Relaxed structures: P63/mmc Ru(0001) on Pn-3m SiC2N4(111)

12 cells of Ru(0001) on 1 of SiC2N4(111), with [01-10] along [10-1]; the film is strained by +0.4% and +0.4% in the plane and +0.0% along its normal. The learned potential PET-MAD placed the film on the substrate, for up to three pairs of terminations. DFT then relaxed up to 6 Å on each side of the interface, with the rest of the substrate held and the rest of the film rigid, and the same atoms of each slab alone.

The interface (20 C, 40 N, 72 Ru and 10 Si atoms), relaxed in r2SCAN+rVV10:
142
Lattice="9.3895 0 0 -4.6948 8.1316 0 0 0 43.2" pbc="T T F"
N 8.855 0.623 7.077
C 9.133 0.301 8.197
N -1.082 3.932 8.263
N 6.016 3.112 8.389
C 7.15 3.517 8.355
N 1.472 5.182 8.453
Si -0.161 5.287 8.481
N -0.875 6.764 8.48
N 3.306 3.602 8.604
C 2.371 4.34 8.555
C -0.584 7.964 8.598
N 4.302 0.99 8.7
Si 4.575 2.593 9.165
N -4.641 8.079 9.365
N 4.727 2.706 10.803
Si -4.692 8.13 10.989
N -3.329 7.33 11.629
N 3.333 7.343 11.635
N 0.006 1.569 11.659
C 0 2.711 12.019
C 4.695 2.711 12.019
C -2.347 6.776 12.019
C 2.347 6.776 12.019
N 0 3.844 12.42
N -1.366 6.21 12.42
N 1.366 6.21 12.42
Si 0 5.421 12.978
N 4.695 2.711 13.221
N 0 5.421 14.651
Si 4.695 2.711 14.894
N 3.329 1.922 15.452
N 6.061 1.922 15.452
N 4.695 4.288 15.452
C 2.347 1.355 15.853
C 7.042 1.355 15.853
C 0 5.421 15.853
C 4.695 5.421 15.853
N 1.366 0.789 16.253
N 8.024 0.789 16.253
N 4.695 6.554 16.253
Si 0 0 16.811
N 0 5.421 17.055
N 0 0 18.484
Si 0 5.421 18.727
N -1.366 4.632 19.285
N 1.366 4.632 19.285
N 0 6.998 19.285
C 0 0 19.686
C 4.695 0 19.686
C -2.347 4.066 19.686
C 2.347 4.066 19.686
N 4.69 1.14 20.057
N 3.328 3.513 20.096
N 6.052 3.501 20.052
Si 4.694 2.715 20.621
N 0.037 -0.001 20.894
N 4.722 2.723 22.305
N 1.498 5.841 22.409
Si 4.669 8.061 22.572
N -0.4 3.807 22.703
C 2.541 6.356 22.703
C -0.463 2.628 22.92
N -1.105 6.468 23.047
N 3.615 6.824 23.112
N -0.598 1.425 23.215
C 5.024 1.913 23.162
C -2.143 7.066 23.159
N -3.182 7.747 23.279
Si 0.2 5.295 23.508
N 5.286 1.101 24.041
Ru 3.719 6.589 25.532
Ru 3.752 1.233 25.638
Ru 8.464 1.239 25.553
Ru 6.048 2.546 25.631
Ru 1.423 2.576 25.637
Ru -0.989 3.91 25.614
Ru 3.712 3.916 25.629
Ru 1.34 5.218 25.595
Ru 6.057 5.213 25.624
Ru -0.98 6.571 25.567
Ru -3.311 7.949 25.553
Ru 1.358 7.995 25.613
Ru 2.151 1.183 27.637
Ru 6.879 1.187 27.633
Ru -0.18 2.551 27.645
Ru 6.861 3.916 27.646
Ru -0.183 5.255 27.628
Ru 4.509 5.269 27.627
Ru -2.543 6.62 27.632
Ru 2.185 6.615 27.63
Ru 4.516 7.965 27.596
Ru 4.507 2.565 27.659
Ru 2.175 3.894 27.675
Ru -0.173 7.962 27.654
Ru 3.732 1.19 29.762
Ru 8.438 1.183 29.752
Ru 1.384 2.544 29.773
Ru 6.09 2.546 29.768
Ru -0.957 3.897 29.772
Ru 3.739 3.913 29.777
Ru 1.386 5.266 29.763
Ru 6.079 5.268 29.774
Ru -0.966 6.613 29.751
Ru 3.741 6.625 29.764
Ru -3.317 7.965 29.765
Ru 1.39 7.97 29.76
Ru 2.172 1.198 31.904
Ru 6.867 1.198 31.904
Ru -0.175 2.554 31.904
Ru 4.52 2.554 31.904
Ru 2.172 3.909 31.904
Ru 6.867 3.909 31.904
Ru -0.175 5.264 31.904
Ru 4.52 5.264 31.904
Ru -2.522 6.619 31.904
Ru 2.172 6.619 31.904
Ru -0.175 7.975 31.904
Ru 4.52 7.975 31.904
Ru 3.736 1.199 34.051
Ru 8.431 1.199 34.051
Ru 1.389 2.554 34.051
Ru 6.084 2.554 34.051
Ru -0.958 3.909 34.051
Ru 3.736 3.909 34.051
Ru 1.389 5.265 34.051
Ru 6.084 5.265 34.051
Ru -0.958 6.62 34.051
Ru 3.736 6.62 34.051
Ru -3.306 7.975 34.051
Ru 1.389 7.975 34.051
Ru 2.173 1.199 36.1
Ru 6.868 1.199 36.1
Ru -0.174 2.555 36.1
Ru 4.521 2.555 36.1
Ru 2.173 3.91 36.1
Ru 6.868 3.91 36.1
Ru -0.174 5.265 36.1
Ru 4.521 5.265 36.1
Ru -2.522 6.62 36.1
Ru 2.173 6.62 36.1
Ru -0.174 7.976 36.1
Ru 4.521 7.976 36.1

The slab of Pn-3m SiC2N4(111) alone (20 C, 40 N and 10 Si atoms), relaxed in r2SCAN+rVV10:
70
Lattice="9.3895 0 0 -4.6948 8.1316 0 0 0 30.24" pbc="T T F"
N 8.855 0.623 6.828
C 9.133 0.301 7.948
N -1.082 3.932 8.013
N 6.016 3.112 8.139
C 7.15 3.517 8.105
N 1.472 5.182 8.203
Si -0.161 5.287 8.231
N -0.875 6.764 8.231
C 2.371 4.34 8.305
C -0.584 7.964 8.349
N 3.306 3.602 8.354
N 4.302 0.99 8.451
Si 4.575 2.593 8.915
N -4.641 8.079 9.115
N 4.727 2.706 10.553
Si -4.692 8.13 10.739
N 0.006 1.569 11.41
N -3.329 7.33 11.379
N 3.333 7.343 11.385
C 0 2.711 11.77
C 4.695 2.711 11.77
C -2.347 6.776 11.77
C 2.347 6.776 11.77
N 0 3.844 12.17
N -1.366 6.21 12.17
N 1.366 6.21 12.17
Si 0 5.421 12.728
N 4.695 2.711 12.972
N 0 5.421 14.401
Si 4.695 2.711 14.645
N 3.329 1.922 15.202
N 6.061 1.922 15.202
N 4.695 4.288 15.202
C 2.347 1.355 15.603
C 7.042 1.355 15.603
C 0 5.421 15.603
C 4.695 5.421 15.603
N 1.366 0.789 16.004
N 8.024 0.789 16.004
N 4.695 6.554 16.004
Si 0 0 16.561
N 0 5.421 16.805
N 0 0 18.234
Si 0 5.421 18.478
N -1.366 4.632 19.036
N 1.366 4.632 19.036
N 0 6.998 19.036
C 0 0 19.436
C 4.695 0 19.436
C -2.347 4.066 19.436
C 2.347 4.066 19.436
N 3.382 3.523 19.697
N 4.736 1.152 19.763
N 6.1 3.511 19.936
Si 4.678 2.713 20.451
N 0.051 0.045 20.641
N 4.486 2.688 22.104
Si 4.525 7.809 22.235
N 1.341 5.229 22.434
C 2.289 6.001 22.402
N 3.244 6.696 22.392
C 3.337 2.244 22.488
Si -0.235 4.942 22.652
N 2.278 1.85 22.846
N -1.259 6.202 22.774
C -2.415 6.606 22.822
N -0.792 3.443 22.911
N -3.522 7.022 22.911
C -0.642 2.234 22.981
N 8.735 1.048 23.108

The strained slab of P63/mmc Ru(0001) alone (72 Ru atoms), relaxed in r2SCAN+rVV10:
72
Lattice="9.3895 0 0 -4.6948 8.1316 0 0 0 24" pbc="T T F"
Ru 3.763 1.198 6.755
Ru 8.458 1.198 6.755
Ru 1.415 2.553 6.755
Ru 6.11 2.553 6.755
Ru -0.932 3.908 6.755
Ru 3.763 3.908 6.755
Ru 1.415 5.263 6.755
Ru 6.11 5.263 6.755
Ru -0.932 6.619 6.755
Ru 3.763 6.619 6.755
Ru -3.279 7.974 6.755
Ru 1.415 7.974 6.755
Ru 2.197 1.197 8.793
Ru 6.892 1.197 8.793
Ru -0.15 2.552 8.793
Ru 4.545 2.552 8.793
Ru 2.197 3.907 8.793
Ru 6.892 3.907 8.793
Ru -0.15 5.263 8.793
Ru 4.545 5.263 8.793
Ru -2.497 6.618 8.793
Ru 2.197 6.618 8.793
Ru -0.15 7.973 8.793
Ru 4.545 7.973 8.793
Ru 3.762 1.196 10.915
Ru 8.457 1.196 10.915
Ru 1.415 2.551 10.915
Ru 6.109 2.551 10.915
Ru -0.933 3.907 10.915
Ru 3.762 3.907 10.915
Ru 1.415 5.262 10.915
Ru 6.109 5.262 10.915
Ru -0.933 6.617 10.915
Ru 3.762 6.617 10.915
Ru -3.28 7.973 10.915
Ru 1.415 7.973 10.915
Ru 2.199 1.199 13.055
Ru 6.894 1.199 13.055
Ru -0.148 2.555 13.055
Ru 4.547 2.555 13.055
Ru 2.199 3.91 13.055
Ru 6.894 3.91 13.055
Ru -0.148 5.265 13.055
Ru 4.547 5.265 13.055
Ru -2.496 6.62 13.055
Ru 2.199 6.62 13.055
Ru -0.148 7.976 13.055
Ru 4.546 7.976 13.055
Ru 3.763 1.2 15.203
Ru 8.458 1.2 15.203
Ru 1.416 2.555 15.203
Ru 6.11 2.555 15.203
Ru -0.932 3.911 15.203
Ru 3.763 3.911 15.203
Ru 1.416 5.266 15.203
Ru 6.11 5.266 15.203
Ru -0.932 6.621 15.203
Ru 3.763 6.621 15.203
Ru -3.279 7.976 15.203
Ru 1.416 7.976 15.203
Ru 2.2 1.2 17.251
Ru 6.895 1.2 17.251
Ru -0.147 2.556 17.251
Ru 4.547 2.556 17.251
Ru 2.2 3.911 17.251
Ru 6.895 3.911 17.251
Ru -0.147 5.266 17.251
Ru 4.547 5.266 17.251
Ru -2.495 6.621 17.251
Ru 2.2 6.621 17.251
Ru -0.147 7.977 17.251
Ru 4.547 7.977 17.251
